Relaxed point defects in La2CdPdO6 (P21/c)

Each is one defect in a periodic cell, named by the atoms that it adds and removes. Nearby atoms may have rearranged, and its site needn't be the most stable one. Unless it was free, the lattice is the bulk crystal's, which may come from another functional.

One O vacancy (Cd8La16O47Pd8, charge +2), loosely relaxed in r2SCAN:
79
Lattice="-11.2914 0 -0.0179 -5.6328 5.9394 8.0776 5.6328 5.9394 -8.0776" pbc="T T T"
La 2.697 5.573 -6.052
La -2.854 5.468 -5.955
O -6.266 6.27 -5.987
O -0.597 6.22 -5.945
O -4.038 7.074 -4.65
O -4.642 4.246 -4.535
O 1 4.255 -4.537
O 1.665 7.001 -4.398
Pd -5.64 5.969 -4.099
Cd -2.815 8.874 -4.091
Cd -8.48 3.003 -4.013
Pd -0.006 5.938 -4.042
Cd 2.758 8.925 -3.974
O -1.708 4.884 -3.715
O -7.286 4.878 -3.643
O -6.635 7.679 -3.622
O -1.008 7.617 -3.54
O -5.018 5.719 -2.197
La -5.678 3.322 -2.072
O 0.595 5.65 -2.143
La -8.405 6.344 -2.099
La -0.141 3.315 -2
La -2.696 6.298 -2.002
La -5.707 9.262 -2.002
La -0.156 9.272 -2.026
O -3.398 2.706 -1.911
O -3.412 8.637 -1.921
O -9.152 8.667 -1.867
O -9.151 2.628 -1.849
O -6.891 1.847 -0.503
O -1.803 4.64 -0.485
O -7.43 4.659 -0.525
O -6.878 7.783 -0.492
O -7.488 10.613 -0.522
O -1.829 10.581 -0.51
O -1.153 1.865 -0.375
O -1.17 7.811 -0.396
Cd -5.664 0.002 -0.013
Pd -8.425 3.045 -0.048
Pd -2.837 2.959 -0.009
Cd -11.247 5.929 -0.015
Cd -5.634 5.972 -0.046
Pd -8.473 8.918 0.003
Pd -2.823 8.903 -0.008
Cd -0.048 11.83 0.027
O -4.498 4.048 0.333
O -10.111 3.992 0.442
O -4.482 9.987 0.384
O -3.846 1.278 0.487
O -9.476 7.237 0.534
O -3.831 7.218 0.483
O -10.047 10.089 0.521
O -7.8 3.233 1.839
O -2.356 3.225 1.919
O -7.789 9.131 1.887
O -2.226 9.164 1.896
La -5.497 2.621 1.998
La -2.927 5.595 2.011
La -11.21 8.521 2.006
La -5.49 8.538 2.026
La -11.389 2.754 2.126
La -8.528 5.601 2.061
O -11.891 6.127 2.119
O -6.207 6.179 2.145
O -10.232 4.267 3.56
O -4.638 4.262 3.556
O -9.638 7.038 3.622
O -3.956 7.018 3.664
Pd -11.263 5.934 4.015
Cd -8.441 8.868 4.026
Pd -5.623 5.943 4.062
O -12.877 4.786 4.378
O -7.279 4.849 4.44
O -12.282 7.637 4.472
O -6.63 7.622 4.543
O -10.686 5.702 5.924
La -13.943 6.24 5.889
O -4.995 5.697 5.989
La -8.379 6.278 6.044

One O vacancy (Cd8La16O47Pd8, charge +1, atomic moments summing to 0.9 μB), relaxed in r2SCAN:
79
Lattice="-11.2914 0 -0.0179 -5.6328 5.9394 8.0776 5.6328 5.9394 -8.0776" pbc="T T T"
La 2.7 5.58 -6.05
La -2.858 5.494 -5.97
O -6.269 6.259 -5.992
O -0.595 6.211 -5.939
O -4.631 4.258 -4.554
O -4.04 7.075 -4.643
O 1.003 4.256 -4.548
O 1.656 7.01 -4.415
Pd -5.636 5.967 -4.101
Cd -2.816 8.874 -4.081
Cd -8.478 2.999 -4.017
Pd -0.003 5.936 -4.037
Cd 2.763 8.922 -3.978
O -1.703 4.88 -3.706
O -7.279 4.871 -3.646
O -6.635 7.674 -3.613
O -1.007 7.609 -3.522
O -4.998 5.733 -2.208
O 0.608 5.65 -2.14
La -8.375 6.328 -2.064
La -0.111 3.311 -1.983
La -5.743 3.357 -2.019
La -2.698 6.293 -1.998
La -5.709 9.263 -2.009
La -0.147 9.275 -2.024
O -9.157 2.607 -1.885
O -3.434 2.706 -1.907
O -3.412 8.639 -1.916
O -9.144 8.674 -1.866
O -6.878 1.821 -0.498
O -1.818 4.649 -0.477
O -7.424 4.739 -0.548
O -6.858 7.829 -0.472
O -7.491 10.622 -0.516
O -1.83 10.586 -0.515
O -1.159 1.861 -0.385
O -1.161 7.818 -0.392
Pd -8.487 2.935 -0.017
Pd -2.842 2.957 -0.01
Cd -11.247 5.928 -0.016
Cd -5.64 5.978 -0.041
Pd -8.471 8.933 0.005
Pd -2.819 8.905 -0.005
Cd -0.04 11.84 0.019
O -4.497 4.046 0.338
O -10.153 3.983 0.445
O -4.477 9.988 0.39
O -3.841 1.272 0.486
O -9.474 7.245 0.532
O -3.826 7.219 0.486
O -10.056 10.094 0.516
O -7.813 3.192 1.867
O -2.341 3.218 1.917
O -7.794 9.155 1.893
O -2.216 9.169 1.896
La -5.524 2.62 1.989
La -8.528 5.548 2.002
La -2.928 5.582 2.009
La -11.196 8.524 2.012
La -5.502 8.535 2.024
La -11.362 2.743 2.094
O -11.898 6.141 2.118
O -6.22 6.18 2.154
O -4.64 4.261 3.548
O -10.238 4.262 3.551
O -9.618 7.018 3.598
O -3.963 7.021 3.638
Pd -11.257 5.935 4.01
Cd -8.451 8.871 4.037
Pd -5.625 5.944 4.061
O -12.884 4.8 4.383
O -7.27 4.844 4.454
O -12.263 7.646 4.474
O -6.627 7.627 4.551
O -10.671 5.685 5.914
La -13.941 6.269 5.91
O -4.987 5.69 5.985
La -8.378 6.289 6.034
Cd -11.291 5.939 8.061

One La vacancy (Cd8La15O48Pd8, charge -3), relaxed in r2SCAN:
79
Lattice="-11.2914 0 -0.0179 -5.6328 5.9394 8.0776 5.6328 5.9394 -8.0776" pbc="T T T"
La -2.942 5.579 -6.066
La 2.713 5.583 -5.951
O -6.262 6.169 -5.976
O -0.681 6.222 -5.992
O 1.458 7.119 -4.655
O 0.95 4.261 -4.551
O -4.647 4.234 -4.536
O -3.962 7.028 -4.496
Pd -5.623 5.947 -4.082
Pd -0.081 5.959 -4.076
Cd -2.839 2.959 -4.017
Cd 2.784 2.997 -4.01
Cd -2.855 8.918 -4.018
Cd -8.466 8.649 -3.923
O -7.237 4.793 -3.763
O -6.439 7.77 -3.765
O -1.71 4.853 -3.654
O -1.056 7.642 -3.544
O -4.96 5.719 -2.187
O 0.367 5.68 -2.177
La -5.884 3.448 -2.046
La -0.039 3.394 -1.998
La -2.651 6.293 -1.985
La -5.799 9.215 -2.012
La -0.045 9.239 -2.018
O -9.069 2.633 -1.908
O -3.517 2.726 -1.891
O -3.489 8.632 -1.885
O -9.09 8.88 -1.845
O -6.827 1.837 -0.459
O -1.191 1.882 -0.456
O -7.47 10.635 -0.475
O -1.818 10.577 -0.539
O -7.38 4.55 -0.425
O -1.787 4.648 -0.435
O -1.184 7.812 -0.427
O -6.686 8.006 -0.216
Cd -11.124 6.016 -0.075
Cd -5.75 6.006 -0.119
Pd -8.459 2.931 -0.008
Pd -2.834 2.966 -0.005
Pd -8.458 8.948 0.046
Pd -2.829 8.901 0.003
Cd -5.62 11.868 -0.021
O -10.101 4.051 0.389
O -4.447 4.107 0.415
O -10.13 10.003 0.45
O -3.804 1.247 0.459
O -9.515 1.255 0.482
O -3.824 7.197 0.5
O -4.43 10.028 0.467
O -9.504 7.341 0.685
O -2.244 3.146 1.921
O -7.876 3.177 1.9
O -7.823 9.19 1.943
O -2.223 9.155 1.894
La -11.2 2.602 1.998
La -5.553 2.635 1.952
La -2.914 5.49 2.033
La -8.549 5.557 1.956
La -5.534 8.52 1.997
O -6.246 6.148 2.127
O -11.893 6.168 2.104
La -11.216 8.547 2.051
O -10.232 4.278 3.455
O -4.62 4.228 3.563
O -9.618 6.997 3.641
O -3.97 7.005 3.619
Pd -11.276 5.907 4.008
Pd -5.634 5.927 4.032
O -12.925 4.784 4.396
O -7.284 4.848 4.453
O -12.299 7.59 4.52
O -6.627 7.635 4.54
O -10.655 5.601 5.904
O -5.03 5.689 5.931
La -14.006 6.232 6.001
La -8.368 6.32 6.044
Cd -5.656 5.934 8.06

One La vacancy (Cd8La15O48Pd8, charge -2, atomic moments summing to 0.9 μB), loosely relaxed in r2SCAN:
79
Lattice="-11.2914 0 -0.0179 -5.6328 5.9394 8.0776 5.6328 5.9394 -8.0776" pbc="T T T"
La -2.931 5.572 -6.073
La 2.688 5.593 -6.011
O -6.278 6.179 -5.961
O -0.669 6.217 -5.984
O 0.965 4.266 -4.551
O 1.467 7.111 -4.649
O -4.653 4.246 -4.53
O -3.983 7.009 -4.494
Pd -5.64 5.958 -4.062
Pd -0.069 5.96 -4.073
Cd -2.834 2.964 -4.026
Cd 2.781 2.988 -4.013
Cd -2.86 8.907 -4.02
Cd -8.467 8.657 -3.922
O -6.441 7.77 -3.75
O -7.214 4.809 -3.738
O -1.705 4.861 -3.667
O -1.057 7.638 -3.55
O -4.965 5.706 -2.181
O 0.376 5.678 -2.185
La -5.818 3.392 -2.024
La -0.054 3.376 -1.999
La -2.647 6.288 -1.978
La -5.793 9.234 -2.001
La -0.049 9.244 -2.019
O -9.074 2.636 -1.911
O -3.487 2.728 -1.895
O -3.483 8.63 -1.88
O -9.086 8.875 -1.844
O -6.834 1.834 -0.456
O -7.479 10.639 -0.471
O -1.816 10.579 -0.537
O -1.194 1.879 -0.447
O -7.379 4.528 -0.448
O -1.779 4.643 -0.438
O -1.183 7.81 -0.427
O -6.687 8.007 -0.219
Cd -11.12 6.015 -0.077
Cd -5.748 6.011 -0.122
Pd -8.464 2.932 -0.017
Pd -2.832 2.968 -0.003
Pd -8.458 8.945 0.041
Pd -2.824 8.903 0.007
Cd -0.024 11.871 -0.005
O -3.819 1.258 0.449
O -10.101 4.051 0.384
O -4.452 4.106 0.412
O -10.128 10.005 0.448
O -9.514 1.268 0.484
O -3.822 7.202 0.503
O -4.428 10.03 0.466
O -9.494 7.335 0.678
O -2.254 3.148 1.923
O -7.884 3.177 1.893
O -7.828 9.193 1.936
O -2.21 9.168 1.904
La -11.218 2.62 1.994
La -5.549 2.639 1.963
La -2.914 5.494 2.036
La -8.554 5.564 1.981
La -11.203 8.538 2.036
La -5.537 8.515 1.998
O -6.245 6.137 2.119
O -11.889 6.166 2.102
O -10.239 4.275 3.469
O -4.622 4.223 3.57
O -9.623 7.006 3.644
O -3.973 6.999 3.624
Pd -11.28 5.913 4.009
Pd -5.638 5.92 4.028
O -12.924 4.787 4.395
O -7.293 4.845 4.441
O -12.299 7.606 4.519
O -6.628 7.633 4.527
O -10.659 5.619 5.905
O -5.045 5.695 5.934
La -14.018 6.225 5.994
La -8.365 6.316 6.039
Cd -11.263 5.928 8.054

One Cd vacancy (Cd7La16O48Pd8, charge -2), loosely relaxed in r2SCAN:
79
Lattice="-11.2914 0 -0.0179 -5.6328 5.9394 8.0776 5.6328 5.9394 -8.0776" pbc="T T T"
La -3.096 5.54 -6.215
La 2.857 5.573 -6.121
O -6.186 6.11 -5.935
O -0.723 6.184 -5.935
O -4.642 4.235 -4.56
O 1.012 4.263 -4.587
O -3.98 7.017 -4.505
O 1.648 7.018 -4.531
Pd -0.003 5.936 -4.057
Cd -2.83 2.97 -4.049
Cd 2.817 2.97 -4.039
Pd -5.622 5.928 -4.045
O -7.263 4.828 -3.626
O -1.594 4.798 -3.554
O -6.658 7.599 -3.542
O -0.975 7.652 -3.5
O 0.645 5.662 -2.162
O -4.97 5.66 -2.144
La -8.361 6.312 -2.061
La -2.694 6.307 -2.06
La -5.75 9.305 -2.059
La -5.734 3.328 -2.016
La -0.083 3.312 -1.987
O -9.053 2.749 -1.919
O -3.428 2.737 -1.888
O -3.468 8.622 -1.9
O -9.112 8.661 -1.928
La -0.116 9.437 -1.851
O -7.449 4.693 -0.546
O -1.836 4.692 -0.469
O -6.799 7.83 -0.477
O -7.5 10.616 -0.497
O -6.77 1.915 -0.389
O -1.175 1.942 -0.37
O -1.186 7.822 -0.383
O -1.885 10.564 -0.425
Cd -5.646 0.001 -0.01
Pd -8.427 2.997 -0.022
Pd -2.823 2.993 0.015
Cd -5.646 5.94 -0.01
Cd -0.001 5.94 -0.001
Pd -8.47 8.887 -0.035
Pd -2.865 8.884 0.002
O -10.117 9.939 0.35
O -9.406 1.316 0.406
O -10.107 4.058 0.363
O -9.458 7.189 0.448
O -4.521 9.966 0.369
O -3.791 1.264 0.477
O -4.495 4.049 0.456
O -3.843 7.187 0.526
La -11.177 2.442 1.833
O -2.181 3.22 1.908
O -7.823 3.259 1.88
O -7.863 9.143 1.868
O -2.239 9.13 1.899
La -5.543 2.572 2.039
La -8.6 5.575 2.038
La -2.931 5.569 2.04
La -11.208 8.569 1.967
La -5.558 8.554 1.996
O -11.937 6.219 2.142
O -6.322 6.221 2.125
O -10.317 4.229 3.478
O -4.635 4.281 3.521
O -9.699 7.083 3.533
O -4.03 7.053 3.605
Cd -8.463 2.97 4.029
Cd -2.816 2.971 4.038
Pd -11.289 5.944 4.037
Pd -5.67 5.952 4.027
O -12.938 4.862 4.513
O -7.311 4.862 4.485
O -6.651 7.645 4.541
O -12.305 7.616 4.569
O -10.569 5.694 5.915
O -5.107 5.77 5.916
La -14.149 6.307 6.103
La -8.195 6.34 6.195

One Pd vacancy (Cd8La16O48Pd7, charge -4), loosely relaxed in r2SCAN:
79
Lattice="-11.2914 0 -0.0179 -5.6328 5.9394 8.0776 5.6328 5.9394 -8.0776" pbc="T T T"
Cd -0.127 5.916 -7.974
O -6.075 6.108 -6.144
La 3.035 5.589 -6.047
O -0.796 6.244 -5.889
La -3.218 5.542 -5.809
O -4.546 3.944 -4.481
O 0.73 4.13 -4.511
O 1.696 6.939 -4.543
O -3.849 7.154 -4.314
Cd 2.612 2.98 -3.969
Pd -0.005 5.941 -4.043
O -7.456 4.728 -3.791
O -0.741 7.75 -3.574
O -6.757 7.935 -3.626
O -1.704 4.941 -3.544
La -5.731 3.545 -2.33
La -8.084 6.341 -2.29
O 0.785 5.636 -2.197
La -5.663 9.222 -2.061
La -0.214 3.408 -2.011
O -5.228 5.774 -1.96
La -3.047 6.291 -2.043
O -3.438 2.809 -1.914
O -3.317 8.712 -1.925
La -0.148 9.295 -1.896
O -9.27 2.593 -1.828
O -9.211 8.544 -1.847
O -7.435 10.504 -0.695
O -6.798 1.946 -0.577
O -7.603 4.674 -0.629
O -1.258 1.836 -0.547
O -1.827 4.707 -0.458
O -6.819 7.815 -0.43
O -1.805 10.624 -0.417
O -1.161 7.812 -0.324
Cd -11.146 0.142 -0.165
Cd -11.175 5.965 -0.13
Pd -8.468 2.97 -0.014
Pd -2.822 2.97 -0.004
Pd -8.468 8.91 -0.013
Pd -2.823 8.911 -0.004
Cd -5.789 5.8 0.139
O -4.485 10.007 0.315
O -3.838 7.195 0.408
O -10.117 10.005 0.406
O -3.817 1.234 0.45
O -10.137 3.995 0.55
O -4.386 4.105 0.538
O -9.331 1.266 0.601
O -9.502 7.317 0.671
O -7.664 3.348 1.801
O -7.725 9.278 1.821
O -2.205 3.131 1.906
La -5.496 8.524 1.887
O -2.326 9.107 1.917
La -5.429 2.533 2.002
La -8.723 5.52 2.016
La -2.805 5.561 1.96
La -11.273 8.597 2.035
O -11.735 6.168 2.077
O -6.431 6.252 2.204
La -11.2 2.4 2.302
O -4.634 4.313 3.416
O -4.055 7.048 3.466
O -10.264 4.215 3.679
O -9.521 6.869 3.797
Cd -8.336 8.797 3.937
Cd -8.256 2.959 3.96
Pd -11.284 5.94 4.026
Pd -5.639 5.94 4.034
Cd -2.941 3.085 4.132
O -13.046 5.011 4.255
O -12.303 7.667 4.374
O -7.222 4.832 4.603
O -6.643 7.568 4.652
O -4.846 5.629 5.864
O -10.833 5.712 5.975
La -13.846 6.36 6.035
La -8.472 6.318 6.111

One interstitial O atom (Cd8La16O49Pd8, charge -2), loosely relaxed in r2SCAN:
81
Lattice="-11.2914 0 -0.0179 -5.6328 5.9394 8.0776 5.6328 5.9394 -8.0776" pbc="T T T"
La 2.763 5.609 -6.078
La -2.872 5.673 -5.994
O -6.201 6.144 -5.967
O -0.522 6.28 -5.844
O 1.067 4.303 -4.591
O -4.588 4.239 -4.504
O 1.708 7.041 -4.436
O -3.997 7.1 -4.29
Pd -5.616 5.942 -4.063
Pd 0.062 5.943 -3.989
Cd -8.529 2.945 -3.949
O -7.237 4.772 -3.778
O -6.684 7.626 -3.665
Cd -8.59 9.027 -3.718
O -1.583 4.829 -3.578
O -0.989 7.565 -3.407
La -8.3 6.187 -2.18
O 0.688 5.517 -2.111
O -5.064 5.752 -2.136
La -5.597 9.124 -2.076
La -5.645 3.359 -2.039
La -2.718 6.269 -1.986
O -3.304 2.829 -1.941
La -0.129 3.301 -1.928
O -3.229 8.681 -1.924
La -0.289 9.35 -1.902
O -9.134 2.672 -1.803
O -9.569 8.142 -1.779
O -7.757 9.859 -1.663
O -7.458 4.651 -0.599
O -6.954 7.654 -0.589
O -1.742 4.685 -0.383
O -1.852 10.671 -0.359
O -1.179 1.862 -0.335
O -6.645 2.15 -0.346
O -1.214 7.807 -0.282
Pd -8.59 8.773 -0.18
Cd -11.125 6.049 -0.056
Cd -5.707 0.034 0.007
Cd -11.108 0.079 -0.021
Pd -2.803 2.997 0.007
Pd -2.853 8.928 0.02
O -7.806 11.65 0.041
Pd -8.437 3.032 0.066
Cd -5.727 5.918 0.057
O -10.247 9.895 0.256
O -4.553 9.991 0.301
O -3.825 1.276 0.393
O -4.412 4.146 0.363
O -3.886 7.235 0.412
O -10.07 4.137 0.541
O -9.625 1.555 0.806
O -9.534 7.344 0.886
O -7.723 9.273 1.687
O -7.685 3.352 1.905
O -2.363 9.144 1.945
La -5.397 2.632 1.965
O -2.375 3.161 1.959
La -2.846 5.597 2.003
La -11.296 8.65 2.026
La -5.501 8.586 1.99
La -11.322 2.675 2.075
La -8.612 5.598 2.141
O -11.803 6.25 2.11
O -6.327 6.276 2.174
O -4.637 4.312 3.512
O -4.045 7.077 3.532
O -10.286 4.22 3.631
O -9.531 6.984 3.869
Cd -8.368 8.903 3.865
Cd -8.35 2.949 3.965
Pd -11.272 5.963 4.021
Pd -5.644 5.975 4.048
O -12.999 4.984 4.095
O -7.295 4.892 4.519
O -12.225 7.696 4.465
O -6.637 7.641 4.585
O -10.768 5.636 5.944
O -4.967 5.689 5.919
La -13.885 6.238 6.039
La -8.425 6.356 6.089

One interstitial O atom (Cd8La16O49Pd8, charge -1, atomic moments summing to 0.9 μB), loosely relaxed in r2SCAN:
81
Lattice="-11.2914 0 -0.0179 -5.6328 5.9394 8.0776 5.6328 5.9394 -8.0776" pbc="T T T"
La 2.753 5.599 -6.091
O -6.211 6.146 -5.953
La -2.944 5.636 -5.914
O -0.586 6.228 -5.884
O 1.025 4.277 -4.565
O -4.622 4.24 -4.47
O 1.665 7.015 -4.47
O -4.024 7.111 -4.3
Cd -8.511 2.977 -3.985
Pd 0.019 5.938 -4.018
Pd -5.643 5.951 -4.04
Cd 2.723 8.956 -3.906
O -7.268 4.811 -3.713
O -1.634 4.843 -3.598
O -6.697 7.641 -3.644
O -1.006 7.581 -3.452
O 0.639 5.599 -2.12
O -5.064 5.774 -2.123
La -8.355 6.227 -2.128
La -5.575 9.104 -2.097
La -5.673 3.375 -2.031
La -2.724 6.288 -1.987
O -3.354 2.779 -1.937
La -0.12 3.315 -1.944
O -9.329 8.404 -1.883
O -3.256 8.697 -1.91
La -0.218 9.311 -1.933
O -9.118 2.682 -1.836
O -7.466 10.106 -1.114
O -7.479 4.674 -0.564
O -6.923 7.67 -0.568
O -1.176 1.858 -0.361
O -1.78 4.67 -0.424
O -1.804 10.652 -0.389
O -6.657 2.137 -0.334
O -1.187 7.816 -0.315
Pd -8.522 8.804 -0.098
Cd -11.124 0.058 -0.018
Pd -8.446 3.024 0.048
Pd -2.815 2.975 -0.008
Cd -11.214 5.986 -0.03
Pd -2.819 8.931 0.025
O -7.897 11.752 0.001
Cd -5.708 5.918 0.058
O -10.168 9.925 0.349
O -3.831 1.262 0.401
O -4.429 4.118 0.362
O -3.86 7.238 0.435
O -4.491 10.019 0.361
O -10.1 4.104 0.485
O -9.546 7.287 0.724
O -9.593 1.517 0.782
O -7.762 9.235 1.758
La -5.461 2.604 1.937
O -2.329 3.168 1.924
O -7.731 3.347 1.895
O -2.292 9.15 1.94
La -2.876 5.579 2.001
La -11.251 8.604 2.027
La -5.496 8.585 1.991
La -11.286 2.655 2.051
La -8.607 5.604 2.082
O -11.847 6.22 2.126
O -6.319 6.274 2.174
O -4.641 4.306 3.475
O -10.27 4.227 3.593
O -4.021 7.066 3.558
O -9.581 6.998 3.775
Cd -8.387 8.884 3.934
Cd -8.363 2.968 3.974
Pd -11.277 5.933 4.026
Pd -5.641 5.963 4.042
O -12.988 4.889 4.192
O -7.271 4.87 4.522
O -12.253 7.657 4.497
O -6.634 7.628 4.595
O -10.718 5.611 5.93
O -4.968 5.667 5.916
La -13.955 6.276 5.912
La -8.407 6.324 6.088
Cd -11.357 5.942 8.047

One interstitial La atom (Cd8La17O48Pd8, charge +3), loosely relaxed in r2SCAN:
81
Lattice="-11.2914 0 -0.0179 -5.6328 5.9394 8.0776 5.6328 5.9394 -8.0776" pbc="T T T"
La -5.99 5.396 -7.346
La -2.802 5.707 -6.017
O -0.506 6.238 -5.957
La 2.32 5.682 -5.902
O -6.734 6.514 -5.548
O -4.772 4.404 -4.836
O -4.186 7.106 -4.519
O 0.937 4.322 -4.399
O 1.472 7.242 -4.372
Cd -8.328 8.81 -4.057
Cd -2.957 3.074 -4.006
Pd -0.093 6.095 -4.029
Pd -5.745 5.961 -3.925
Cd -2.91 8.92 -3.947
O -1.769 4.984 -3.697
O -1.133 7.7 -3.61
O -7.287 4.763 -3.367
O -6.719 7.493 -3.134
La -0.236 3.797 -2.252
O -4.901 5.543 -2.155
O 0.487 6.032 -2.102
La 0.09 9.054 -2.053
O -3.426 2.642 -1.914
O -9.201 2.725 -1.917
La -5.754 3.291 -1.915
La -2.74 6.376 -1.938
La -5.78 9.233 -1.858
La -8.383 6.239 -1.841
O -8.889 8.605 -1.839
O -3.519 8.607 -1.803
Cd 0.477 1.302 -1.378
O -1.783 10.491 -0.777
O -1.784 4.607 -0.561
O -6.931 1.78 -0.454
O -1.176 7.813 -0.389
O -7.444 10.591 -0.405
O -1.319 1.578 -0.26
O -7.409 4.568 -0.333
O -6.699 7.829 -0.157
Cd -5.611 0.024 -0.041
Pd -8.534 2.916 0
Pd -2.822 2.929 -0.004
Cd -5.533 5.968 -0.046
Pd -2.78 8.95 0.028
Cd -11.309 5.929 0.067
Pd -8.398 8.867 0.082
O -10.076 9.836 0.329
O -10.113 4.084 0.361
O -4.412 4.084 0.363
O -9.677 1.246 0.519
O -9.388 7.143 0.518
O -4.43 10.039 0.517
O -3.95 1.393 0.586
O -3.771 7.302 0.638
O -1.947 9.493 1.828
O -7.97 3.049 1.909
O -2.194 3.241 1.872
La -11.183 2.744 2.026
La -5.609 2.742 1.992
La -8.419 5.491 2.021
La -2.924 5.529 2.026
O -7.867 9.216 2.001
O -6.107 6.151 2.144
La -11.057 8.317 2.106
La -5.576 8.509 2.051
O -11.896 6.085 2.17
O -4.506 4.214 3.487
O -10.167 4.299 3.508
O -9.549 7.003 3.626
O -3.802 6.959 3.735
Pd -11.198 5.895 4.036
Pd -5.493 5.858 4.019
Cd -14.028 8.921 3.964
O -7.203 4.825 4.287
O -12.759 4.704 4.442
O -12.195 7.616 4.495
O -6.445 7.609 4.656
O -4.794 5.372 5.853
O -10.644 5.655 5.934
La -13.74 6.193 5.912
La -8.353 6.248 5.893

One interstitial Cd atom (Cd9La16O48Pd8, charge +2), loosely relaxed in r2SCAN:
81
Lattice="-11.2914 0 -0.0179 -5.6328 5.9394 8.0776 5.6328 5.9394 -8.0776" pbc="T T T"
La -2.845 5.51 -6.061
La 2.708 5.539 -6.134
O -0.565 6.142 -5.968
O -6.221 5.976 -5.937
O 1.126 4.262 -4.646
O -4.521 4.233 -4.474
O -3.943 6.97 -4.451
O 1.739 7.014 -4.511
Pd 0.096 5.893 -4.103
Cd -2.788 2.947 -4.014
Pd -5.568 5.855 -4.037
Cd -8.481 8.902 -4.033
O -7.125 4.666 -3.642
O -1.534 4.801 -3.646
O -6.604 7.584 -3.633
O -0.941 7.577 -3.563
O 0.862 5.477 -2.319
La -8.112 6.206 -2.208
La -0.247 9.41 -2.172
O -5.035 5.682 -2.126
La -2.705 6.266 -2.09
La -0.033 3.252 -1.955
La -5.78 9.235 -1.986
O -9.012 2.684 -1.877
La -5.705 3.29 -1.9
O -3.485 8.62 -1.939
O -3.413 2.724 -1.847
O -9.291 8.462 -1.807
Cd 0.523 6.774 -0.761
O -1.774 4.617 -0.584
O -1.294 7.788 -0.58
O -7.489 4.652 -0.463
O -6.908 7.739 -0.489
O -7.466 10.525 -0.496
O -1.853 10.576 -0.538
O -1.166 1.84 -0.326
O -6.759 1.91 -0.252
Pd -8.454 2.938 0.027
Pd -2.785 2.984 0.038
Cd -5.666 5.944 -0.007
Pd -8.498 8.87 0.034
Pd -2.869 8.897 -0.04
Cd -11.292 11.797 -0.007
O -10.191 3.887 0.272
O -4.487 9.988 0.369
O -9.418 1.202 0.484
O -3.823 1.312 0.504
O -4.452 4.071 0.467
O -3.892 7.251 0.524
O -10.078 10 0.5
O -9.514 7.306 0.804
Cd -11.733 5.042 1.056
O -7.902 3.232 1.942
O -2.04 3.38 1.894
O -7.801 9.131 1.892
O -2.242 9.147 1.855
La -5.588 2.55 2.01
La -5.524 8.599 2.016
La -11.098 2.298 2.069
La -8.492 5.608 2.128
La -3.246 5.611 2.132
La -11.225 8.668 2.124
O -6.188 6.201 2.155
O -12.257 6.486 2.418
O -10.417 4.328 3.313
O -4.709 4.225 3.619
O -9.728 7.051 3.688
O -4.078 7.089 3.724
Cd -8.552 2.983 4.038
Cd -14.064 8.852 4.033
Pd -11.37 5.955 4.127
Pd -5.693 5.969 4.073
O -7.374 4.884 4.411
O -12.978 4.796 4.585
O -6.684 7.615 4.564
O -12.332 7.565 4.801
O -10.608 5.576 5.93
O -5.081 5.748 5.962
La -14.043 6.283 6.133
La -8.384 6.344 6.094
Cd -11.267 5.929 8.031

One interstitial Pd atom (Cd8La16O48Pd9, charge +4), loosely relaxed in r2SCAN:
81
Lattice="-11.2914 0 -0.0179 -5.6328 5.9394 8.0776 5.6328 5.9394 -8.0776" pbc="T T T"
Cd -5.676 5.968 -8.024
La -2.911 5.502 -6.123
La 2.739 5.501 -6.109
O -0.587 6.05 -5.93
O -6.305 6.236 -5.904
O -4.661 4.219 -4.668
O 1.013 4.167 -4.553
O -3.951 7.014 -4.579
O 1.749 6.89 -4.344
Cd -2.823 3.003 -4.079
Pd -5.583 5.909 -4.069
Cd 2.797 2.981 -4.028
Pd 0.05 5.809 -4.015
Cd -8.37 8.849 -4.021
Cd -2.843 8.861 -4.027
O -1.58 4.745 -3.641
O -0.932 7.568 -3.554
O -7.191 4.805 -3.534
O -6.529 7.591 -3.448
La -5.582 3.124 -2.382
O -4.783 5.445 -2.295
O 0.608 5.546 -2.129
La -2.494 6.246 -2.065
La -8.412 6.337 -2.071
La -0.14 3.175 -2.02
La -0.108 9.304 -1.969
La -5.742 9.436 -2.011
O -9.076 2.665 -1.899
O -3.357 2.671 -1.873
O -3.498 8.518 -1.874
O -9.104 8.701 -1.94
Cd -5.32 6.467 -0.554
O -1.794 4.57 -0.505
O -6.844 7.902 -0.486
O -1.813 10.572 -0.507
O -7.475 10.654 -0.518
O -1.322 1.785 -0.408
O -1.157 7.77 -0.412
O -6.598 2.487 -0.264
O -7.938 4.838 -0.201
Pd -8.491 8.932 -0.054
Cd -5.688 0.108 -0.009
Pd -2.856 2.945 0.05
Pd -8.596 2.966 -0.008
Cd -11.239 5.819 -0.005
Pd -2.814 8.891 -0.009
O -9.291 1.13 0.307
O -10.379 3.732 0.27
O -10.145 10.017 0.285
O -9.503 7.245 0.448
O -4.471 10.001 0.359
O -3.893 1.307 0.628
O -4.328 4.216 0.625
O -3.763 7.274 0.642
Pd -6.253 4.303 0.68
O -7.876 9.084 1.838
O -2.233 3.202 1.94
O -7.823 3.361 1.856
O -6.16 5.987 1.899
La -11.227 8.541 1.854
O -2.208 9.149 1.888
La -5.556 8.528 1.988
La -11.252 2.617 2.12
La -2.845 5.617 2.131
O -11.816 6.135 2.114
La -8.623 5.785 2.19
La -5.37 2.322 2.4
O -10.23 4.304 3.574
O -4.623 4.17 3.713
O -4.057 6.981 3.671
O -9.803 7.21 3.686
Pd -5.697 5.858 3.952
Pd -11.324 5.955 4.039
O -7.379 4.828 4.346
O -6.738 7.543 4.292
O -12.91 4.802 4.43
O -12.488 7.501 4.498
O -5.291 5.821 5.898
O -10.722 5.87 5.959
La -14.223 6.193 5.967
La -8.34 6.263 6.047
